Relaxed surfaces of BiOCl (P4/nmm)

Miller indices refer to the conventional cell with roughly a = 3.9 Å, c = 7.4 Å. A slab's termination, or an adsorbate's site, needn't be the most stable one. Unless it was free, the lattice is the bulk crystal's, which may come from another functional.

A (001) slab (4 Bi, 4 Cl and 4 O atoms), relaxed in r2SCAN+rVV10:
12
Lattice="3.8884 0 0 0 3.8884 0 0 0 27.0803" pbc="T T F"
Cl 2.916 2.916 7.226
Bi 0.972 0.972 8.595
O 2.916 0.972 9.847
O 0.972 2.916 9.847
Bi 2.916 2.916 11.101
Cl 0.972 0.972 12.436
Cl 2.916 2.916 14.645
Bi 0.972 0.972 15.98
O 2.916 0.972 17.233
O 0.972 2.916 17.233
Bi 2.916 2.916 18.485
Cl 0.972 0.972 19.854

A (001) slab (6 Bi, 6 Cl and 6 O atoms), relaxed in r2SCAN+rVV10 with the first 6 atoms held:
18
Lattice="3.8884 0 0 0 3.8884 0 0 0 34.5101" pbc="T T F"
Cl 2.916 2.916 14.66
Bi 0.972 0.972 16.001
O 2.916 0.972 17.255
O 0.972 2.916 17.255
Bi 2.916 2.916 18.51
Cl 0.972 0.972 19.85
Cl 2.916 2.916 7.226
Bi 0.972 0.972 8.595
O 2.916 0.972 9.847
O 0.972 2.916 9.847
Bi 2.916 2.916 11.101
Cl 0.972 0.972 12.436
Cl 2.916 2.916 22.074
Bi 0.972 0.972 23.41
O 2.916 0.972 24.663
O 0.972 2.916 24.663
Bi 2.916 2.916 25.915
Cl 0.972 0.972 27.284
